Relaxed structures from a DFT study of a free-standing 0.72 nm thick (100) film of Cu (Fm-3m); 4 atomic layers, with 7.8 Cl atoms/nm² adsorbed in an ordered layer on the top face

They can include metastable forms, forms that only their symmetry keeps from distorting, and reference structures, such as a clean host or a free molecule. Many lattices were held, and may come from another functional.

A film (1 Cl and 8 Cu atoms), relaxed in PBEsol:
9
Lattice="2.5284 2.5284 0 -2.5284 2.5284 0 0 0 20.4" pbc="T T F"
Cu -1.403 1.411 7.618
Cu 1.126 1.411 7.611
Cu -0.133 0.148 9.337
Cu -0.133 2.675 9.337
Cu -1.389 1.413 11.137
Cu 1.14 1.411 11.127
Cu -0.117 0.147 12.915
Cu -0.116 2.678 12.919
Cl -1.366 1.409 14.539

A film (1 Cl and 8 Cu atoms), relaxed in r2SCAN:
9
Lattice="2.5284 2.5284 0 -2.5284 2.5284 0 0 0 20.4" pbc="T T F"
Cu 1.162 1.247 7.561
Cu 1.162 3.775 7.551
Cu -0.102 2.511 9.292
Cu 2.426 2.511 9.292
Cu 1.162 1.247 11.11
Cu 1.162 3.775 11.101
Cu -0.102 2.511 12.906
Cu 2.426 2.511 12.906
Cl 1.162 1.247 14.562

A film (1 Cl and 8 Cu atoms), relaxed in PBEsol:
9
Lattice="2.5284 2.5284 0 -2.5284 2.5284 0 0 0 20.4" pbc="T T F"
Cu -1.215 1.27 7.556
Cu -1.208 3.799 7.556
Cu -2.476 2.547 9.279
Cu 0.053 2.522 9.279
Cu -1.23 1.27 11.074
Cu -1.194 3.799 11.074
Cu -2.476 2.516 12.846
Cu 0.053 2.552 12.846
Cl 0.053 1.27 14.661

A film (1 Cl and 8 Cu atoms), relaxed in r2SCAN:
9
Lattice="2.5284 2.5284 0 -2.5284 2.5284 0 0 0 20.4" pbc="T T F"
Cu -1.215 1.27 7.525
Cu -1.208 3.799 7.525
Cu -2.476 2.547 9.263
Cu 0.053 2.521 9.263
Cu -1.229 1.27 11.078
Cu -1.194 3.799 11.078
Cu -2.476 2.517 12.868
Cu 0.053 2.552 12.868
Cl 0.053 1.27 14.704
